Relaxed structures: Pmc21 InGaN2(010) [wurtzite (10-10)] on Ia-3 Ho2O3(100)

6 cells of InGaN2(010) on 1 of Ho2O3(100), with [001] along [001]; the film is strained by +4.8% and −3.7% in the plane and −0.6% along its normal. The learned potential PET-MAD placed the film on the substrate, for up to three pairs of terminations. DFT then relaxed up to 6 Å on each side of the interface, with the rest of the substrate held and the rest of the film rigid, and the same atoms of each slab alone.

The interface (48 Ga, 64 Ho, 48 In, 96 N and 96 O atoms), relaxed in r2SCAN+rVV10:
352
Lattice="10.4998 0 0 0 10.4998 0 0 0 60.48" pbc="T T F"
O 8.845 6.673 7.22
O 3.603 9.084 7.22
Ho 4.662 7.722 8.385
Ho 9.909 8.031 8.386
Ho 8.025 5.358 8.658
Ho 2.775 10.396 8.657
O 6.487 6.925 9.405
O 1.237 8.829 9.401
O 4.114 1.453 9.529
O 9.361 3.801 9.527
O 3.587 6.316 9.591
O 8.838 9.434 9.594
O 1.332 1.176 9.928
O 6.581 4.077 9.931
O 9.347 6.61 9.982
O 4.095 9.141 9.982
Ho 2.735 2.486 10.875
Ho 7.984 2.767 10.876
Ho 5.275 5.522 10.892
Ho 0.026 10.231 10.891
Ho 5.154 0.298 11.016
Ho 10.405 4.952 11.014
Ho 2.553 7.793 10.95
Ho 7.806 7.957 10.953
O 9.376 1.296 12.014
O 4.125 3.955 12.015
O 1.107 6.496 12.05
O 6.358 9.255 12.051
O 3.657 1.135 12.348
O 6.526 1.61 12.252
O 1.275 3.642 12.253
O 8.909 4.117 12.348
O 6.844 6.392 12.332
O 1.592 9.36 12.331
O 3.962 6.815 12.458
O 9.213 8.938 12.46
Ho 7.878 0.021 13.252
Ho 2.629 5.23 13.252
Ho 4.944 2.639 13.591
Ho 10.195 2.611 13.59
Ho 5.569 7.843 13.608
Ho 0.319 7.907 13.608
Ho 2.625 0 13.97
Ho 7.875 5.25 13.97
O 1.265 1.594 14.77
O 6.515 3.656 14.77
O 9.235 6.844 14.77
O 3.985 8.906 14.77
O 8.906 1.14 14.894
O 3.656 4.11 14.894
O 1.594 6.39 14.894
O 6.844 9.36 14.894
O 4.11 1.265 15.223
O 9.36 3.985 15.223
O 6.39 6.515 15.223
O 1.14 9.235 15.223
Ho 0 0.34 16.254
Ho 2.625 2.625 16.254
Ho 7.875 2.625 16.254
Ho 5.25 4.91 16.254
Ho 0 5.59 16.254
Ho 2.625 7.875 16.254
Ho 7.875 7.875 16.254
Ho 5.25 10.159 16.254
O 6.39 1.265 17.285
O 1.14 3.985 17.285
O 4.11 6.515 17.285
O 9.36 9.235 17.285
O 1.594 1.14 17.614
O 6.844 4.11 17.614
O 8.906 6.39 17.614
O 3.656 9.36 17.614
O 9.235 1.594 17.739
O 3.985 3.656 17.739
O 1.265 6.844 17.739
O 6.515 8.906 17.739
Ho 7.875 0 18.539
Ho 2.625 5.25 18.539
Ho 0.34 2.625 18.879
Ho 5.59 2.625 18.879
Ho 4.91 7.875 18.879
Ho 10.159 7.875 18.879
Ho 2.625 0 19.219
Ho 7.875 5.25 19.219
O 3.985 1.594 20.019
O 9.235 3.656 20.019
O 6.515 6.844 20.019
O 1.265 8.906 20.019
O 6.844 1.14 20.144
O 1.594 4.11 20.144
O 3.656 6.39 20.144
O 8.906 9.36 20.144
O 1.14 1.265 20.473
O 6.39 3.985 20.473
O 9.36 6.515 20.473
O 4.11 9.235 20.473
Ho 5.25 0.34 21.504
Ho 2.625 2.625 21.504
Ho 7.875 2.625 21.504
Ho 0 4.91 21.504
Ho 5.25 5.59 21.504
Ho 2.625 7.875 21.504
Ho 7.875 7.875 21.504
Ho 0 10.159 21.504
O 9.36 1.265 22.535
O 4.11 3.985 22.535
O 1.14 6.515 22.535
O 6.39 9.235 22.535
O 3.656 1.14 22.864
O 8.906 4.11 22.864
O 6.844 6.39 22.864
O 1.594 9.36 22.864
O 6.515 1.594 22.989
O 1.265 3.656 22.989
O 3.985 6.844 22.989
O 9.235 8.906 22.989
Ho 7.892 0.034 23.771
Ho 2.643 5.215 23.772
Ho 4.923 2.637 24.131
Ho 10.174 2.61 24.131
Ho 0.318 7.879 24.138
Ho 5.568 7.867 24.137
Ho 7.895 5.278 24.49
Ho 2.646 10.466 24.49
O 1.301 1.556 25.228
O 6.551 3.687 25.23
O 8.903 1.166 25.367
O 3.652 4.079 25.368
O 1.598 6.36 25.386
O 6.848 9.384 25.384
O 9.257 6.844 25.479
O 4.006 8.897 25.481
O 4.158 1.237 25.697
O 9.406 4.006 25.698
O 6.407 6.555 25.69
O 1.16 9.187 25.69
Ho 0.014 0.297 26.748
Ho 0.123 5.546 26.734
Ho 5.373 10.194 26.732
Ho 2.686 2.529 26.759
Ho 7.936 2.712 26.76
Ho 5.265 4.943 26.752
Ho 2.525 7.721 26.806
Ho 7.774 8.018 26.802
O 3.934 6.368 27.675
O 9.187 9.367 27.669
O 6.433 1.33 27.788
O 1.183 3.908 27.79
O 1.636 1.058 28.077
O 6.886 4.178 28.081
O 9.322 1.654 28.152
O 4.074 3.582 28.153
O 1.24 6.665 28.192
O 6.488 9.071 28.188
Ho 7.896 0.1 28.942
Ho 2.647 5.132 28.947
Ho 0.531 2.405 29.326
Ho 5.781 2.825 29.328
O 7.432 1.803 30.307
O 2.189 3.412 30.308
N 10.145 2.53 31.59
N 4.891 2.642 31.588
N 4.803 6.061 31.646
N 10.164 6.027 31.694
N 4.912 9.637 31.696
N 10.056 9.603 31.651
Ga 8.276 2.433 31.795
Ga 3.023 2.747 31.79
Ga 8.381 6.005 32.062
Ga 3.129 9.663 32.061
Ga 3.071 6.123 32.23
Ga 8.321 9.541 32.224
N 2.442 0.906 32.579
In 5.572 0.91 32.615
In 0.325 4.259 32.623
N 7.691 4.265 32.585
In 0.285 7.832 32.554
In 5.534 7.832 32.552
In 0.285 0.82 32.665
In 5.533 4.347 32.67
N 7.678 7.75 32.653
N 2.429 7.915 32.654
N 7.705 0.754 32.813
N 2.455 4.413 32.825
In 2.935 0.866 34.748
N 5.087 0.85 34.807
N 10.371 0.834 34.834
N 5.123 4.329 34.837
In 8.185 4.298 34.753
N 10.336 4.314 34.811
N 5.102 7.825 34.786
In 8.194 7.806 34.82
N 10.351 7.837 34.786
In 2.945 7.857 34.822
In 8.212 0.825 34.876
In 2.964 4.337 34.884
Ga 0.327 2.59 35.694
Ga 5.577 2.571 35.694
Ga 0.314 6.078 35.672
Ga 5.584 6.09 35.687
Ga 0.334 9.574 35.686
Ga 5.564 9.586 35.671
N 2.25 2.577 35.799
N 7.501 2.584 35.798
N 2.243 6.109 35.801
N 7.511 6.052 35.778
N 2.262 9.612 35.777
N 7.493 9.555 35.8
N 4.888 2.581 37.504
N 10.138 2.581 37.504
N 4.888 6.081 37.504
N 10.138 6.081 37.504
N 4.888 9.581 37.504
N 10.138 9.581 37.504
Ga 2.962 2.58 37.58
Ga 8.212 2.58 37.58
Ga 2.962 6.08 37.58
Ga 8.212 6.08 37.58
Ga 2.962 9.58 37.58
Ga 8.212 9.58 37.58
In 0.313 0.832 38.529
N 2.475 0.834 38.45
In 5.563 0.832 38.529
N 7.725 0.834 38.45
In 0.313 4.332 38.529
N 2.475 4.334 38.45
In 5.563 4.332 38.529
N 7.725 4.334 38.45
In 0.313 7.832 38.529
N 2.475 7.834 38.45
In 5.563 7.832 38.529
N 7.725 7.834 38.45
In 2.939 0.83 40.569
N 5.1 0.834 40.647
In 8.188 0.83 40.569
N 10.35 0.834 40.647
In 2.939 4.33 40.569
N 5.1 4.334 40.647
In 8.188 4.33 40.569
N 10.35 4.334 40.647
In 2.939 7.829 40.569
N 5.1 7.833 40.647
In 8.188 7.829 40.569
N 10.35 7.833 40.647
Ga 0.338 2.581 41.518
Ga 5.588 2.581 41.518
Ga 0.338 6.08 41.518
Ga 5.588 6.08 41.518
Ga 0.338 9.581 41.518
Ga 5.588 9.581 41.518
N 2.263 2.579 41.593
N 7.513 2.579 41.593
N 2.263 6.079 41.593
N 7.513 6.079 41.593
N 2.263 9.579 41.593
N 7.513 9.579 41.593
N 4.888 2.581 43.319
N 10.138 2.581 43.319
N 4.888 6.081 43.319
N 10.138 6.081 43.319
N 4.888 9.581 43.319
N 10.138 9.581 43.319
Ga 2.962 2.58 43.395
Ga 8.212 2.58 43.395
Ga 2.962 6.08 43.395
Ga 8.212 6.08 43.395
Ga 2.962 9.58 43.395
Ga 8.212 9.58 43.395
In 0.313 0.832 44.345
N 2.475 0.834 44.266
In 5.563 0.832 44.345
N 7.725 0.834 44.266
In 0.313 4.332 44.345
N 2.475 4.334 44.266
In 5.563 4.332 44.345
N 7.725 4.334 44.266
In 0.313 7.832 44.345
N 2.475 7.834 44.266
In 5.563 7.832 44.345
N 7.725 7.834 44.266
In 2.939 0.83 46.384
In 8.188 0.83 46.384
In 2.939 4.33 46.384
In 8.188 4.33 46.384
In 2.939 7.829 46.384
In 8.188 7.829 46.384
N 5.1 0.834 46.463
N 10.35 0.834 46.463
N 5.1 4.334 46.463
N 10.35 4.334 46.463
N 5.1 7.833 46.463
N 10.35 7.833 46.463
Ga 0.338 2.581 47.333
Ga 5.588 2.581 47.333
Ga 0.338 6.08 47.333
Ga 5.588 6.08 47.333
Ga 0.338 9.581 47.333
Ga 5.588 9.581 47.333
N 2.263 2.579 47.408
N 7.513 2.579 47.408
N 2.263 6.079 47.408
N 7.513 6.079 47.408
N 2.263 9.579 47.408
N 7.513 9.579 47.408
N 4.88 2.579 49.134
N 10.13 2.579 49.134
N 4.88 6.079 49.134
N 10.13 6.079 49.134
N 4.88 9.579 49.134
N 10.13 9.579 49.134
Ga 2.95 2.579 49.222
Ga 8.2 2.579 49.222
Ga 2.95 6.079 49.222
Ga 8.2 6.079 49.222
Ga 2.95 9.579 49.222
Ga 8.2 9.579 49.222
In 0.329 0.829 50.108
N 2.483 0.829 50.081
In 5.578 0.829 50.108
N 7.733 0.829 50.081
In 0.329 4.329 50.108
N 2.483 4.329 50.081
In 5.578 4.329 50.108
N 7.733 4.329 50.081
In 0.329 7.828 50.108
N 2.483 7.829 50.081
In 5.578 7.828 50.108
N 7.733 7.829 50.081
In 2.912 0.827 52.267
N 5.052 0.828 52.28
In 8.162 0.827 52.267
N 10.302 0.828 52.28
In 2.912 4.327 52.267
N 5.052 4.328 52.28
In 8.162 4.327 52.267
N 10.302 4.328 52.28
In 2.912 7.827 52.267
N 5.052 7.828 52.28
In 8.162 7.827 52.267
N 10.302 7.828 52.28
Ga 0.478 2.577 52.838
Ga 5.728 2.577 52.838
Ga 0.478 6.077 52.838
Ga 5.728 6.077 52.838
Ga 0.478 9.577 52.838
Ga 5.728 9.577 52.838
N 2.254 2.578 53.177
N 7.504 2.578 53.177
N 2.254 6.077 53.177
N 7.504 6.077 53.177
N 2.254 9.577 53.177
N 7.504 9.577 53.177

The strained slab of Pmc21 InGaN2(010) [wurtzite (10-10)] alone (48 Ga, 48 In and 96 N atoms), relaxed in r2SCAN+rVV10:
192
Lattice="10.4998 0 0 0 10.4998 0 0 0 34.56" pbc="T T F"
N 4.909 2.566 6.557
N 10.158 2.566 6.557
N 4.908 6.066 6.557
N 10.158 6.066 6.557
N 4.908 9.566 6.557
N 10.159 9.566 6.557
Ga 3.133 2.566 6.899
Ga 8.383 2.566 6.899
Ga 3.133 6.066 6.9
Ga 8.383 6.066 6.9
Ga 3.133 9.566 6.899
Ga 8.383 9.566 6.9
In 0.318 0.816 7.462
N 2.457 0.816 7.466
In 5.568 0.816 7.462
N 7.707 0.816 7.467
In 0.318 4.316 7.462
N 2.457 4.316 7.466
In 5.568 4.316 7.462
N 7.707 4.316 7.466
In 0.318 7.816 7.462
N 2.457 7.816 7.467
In 5.568 7.816 7.462
N 7.707 7.816 7.466
In 2.975 0.816 9.629
In 8.225 0.816 9.629
In 2.975 4.316 9.629
In 8.225 4.316 9.629
In 2.975 7.816 9.629
In 8.225 7.816 9.629
N 5.127 0.816 9.659
N 10.377 0.816 9.659
N 5.126 4.316 9.659
N 10.376 4.316 9.659
N 5.127 7.816 9.659
N 10.376 7.816 9.659
Ga 0.346 2.566 10.513
Ga 5.596 2.566 10.513
Ga 0.346 6.066 10.513
Ga 5.596 6.066 10.513
Ga 0.346 9.566 10.513
Ga 5.596 9.566 10.513
N 2.277 2.566 10.604
N 7.527 2.566 10.604
N 2.277 6.066 10.604
N 7.526 6.066 10.604
N 2.276 9.566 10.604
N 7.526 9.566 10.604
N 4.908 2.566 12.327
N 10.158 2.566 12.327
N 4.908 6.066 12.327
N 10.158 6.066 12.327
N 4.908 9.565 12.327
N 10.158 9.565 12.327
Ga 2.982 2.565 12.404
Ga 8.232 2.565 12.404
Ga 2.982 6.065 12.404
Ga 8.232 6.065 12.404
Ga 2.982 9.565 12.404
Ga 8.232 9.565 12.404
N 2.495 0.819 13.274
N 7.745 0.819 13.274
N 2.495 4.319 13.274
N 7.745 4.319 13.274
N 2.495 7.819 13.274
N 7.745 7.819 13.274
In 0.333 0.816 13.353
In 5.582 0.816 13.353
In 0.333 4.316 13.353
In 5.582 4.316 13.353
In 0.333 7.816 13.353
In 5.582 7.816 13.353
In 2.958 0.814 15.392
In 8.208 0.814 15.392
In 2.958 4.314 15.392
In 8.208 4.314 15.392
In 2.958 7.814 15.392
In 8.208 7.814 15.392
N 5.119 0.818 15.471
N 10.369 0.818 15.471
N 5.119 4.318 15.471
N 10.369 4.318 15.471
N 5.119 7.818 15.471
N 10.369 7.818 15.471
Ga 0.357 2.565 16.342
Ga 5.607 2.565 16.342
Ga 0.357 6.065 16.342
Ga 5.607 6.065 16.342
Ga 0.357 9.565 16.342
Ga 5.607 9.565 16.342
N 2.283 2.564 16.417
N 7.533 2.564 16.417
N 2.283 6.064 16.417
N 7.533 6.064 16.417
N 2.283 9.564 16.417
N 7.533 9.564 16.417
N 4.908 2.566 18.143
N 10.158 2.566 18.143
N 4.908 6.066 18.143
N 10.158 6.066 18.143
N 4.908 9.565 18.143
N 10.158 9.565 18.143
Ga 2.982 2.565 18.219
Ga 8.232 2.565 18.219
Ga 2.982 6.065 18.219
Ga 8.232 6.065 18.219
Ga 2.982 9.565 18.219
Ga 8.232 9.565 18.219
N 2.495 0.819 19.089
N 7.745 0.819 19.089
N 2.495 4.319 19.089
N 7.745 4.319 19.089
N 2.495 7.819 19.089
N 7.745 7.819 19.089
In 0.333 0.816 19.169
In 5.582 0.816 19.169
In 0.333 4.316 19.169
In 5.582 4.316 19.169
In 0.333 7.816 19.169
In 5.582 7.816 19.169
In 2.958 0.814 21.208
In 8.208 0.814 21.208
In 2.958 4.314 21.208
In 8.208 4.314 21.208
In 2.958 7.814 21.208
In 8.208 7.814 21.208
N 5.119 0.818 21.287
N 10.369 0.818 21.287
N 5.119 4.318 21.287
N 10.369 4.318 21.287
N 5.119 7.818 21.287
N 10.369 7.818 21.287
Ga 0.357 2.565 22.157
N 2.283 2.564 22.232
Ga 5.607 2.565 22.157
N 7.533 2.564 22.232
Ga 0.357 6.065 22.157
N 2.283 6.064 22.232
Ga 5.607 6.065 22.157
N 7.533 6.064 22.232
Ga 0.357 9.565 22.157
N 2.283 9.564 22.232
Ga 5.607 9.565 22.157
N 7.533 9.564 22.232
Ga 2.97 2.563 24.046
N 4.9 2.563 23.958
Ga 8.22 2.563 24.046
N 10.15 2.563 23.958
Ga 2.97 6.063 24.046
N 4.9 6.063 23.958
Ga 8.22 6.063 24.046
N 10.15 6.063 23.958
Ga 2.97 9.563 24.046
N 4.9 9.563 23.958
Ga 8.22 9.563 24.046
N 10.15 9.563 23.958
In 0.348 0.813 24.932
N 2.502 0.814 24.905
In 5.598 0.813 24.932
N 7.752 0.814 24.905
In 0.348 4.313 24.932
N 2.502 4.314 24.905
In 5.598 4.313 24.932
N 7.752 4.314 24.905
In 0.348 7.813 24.932
N 2.502 7.814 24.905
In 5.598 7.813 24.932
N 7.752 7.814 24.905
In 2.932 0.812 27.09
N 5.072 0.813 27.103
In 8.182 0.812 27.09
N 10.322 0.813 27.103
In 2.932 4.312 27.09
N 5.072 4.313 27.103
In 8.182 4.312 27.09
N 10.322 4.313 27.103
In 2.932 7.812 27.09
N 5.072 7.812 27.103
In 8.182 7.812 27.09
N 10.322 7.812 27.103
Ga 0.497 2.562 27.662
Ga 5.747 2.562 27.662
Ga 0.497 6.062 27.662
Ga 5.747 6.062 27.662
Ga 0.497 9.561 27.662
Ga 5.747 9.561 27.662
N 2.274 2.562 28.001
N 7.524 2.562 28.001
N 2.274 6.062 28.001
N 7.524 6.062 28.001
N 2.274 9.562 28.001
N 7.524 9.562 28.001
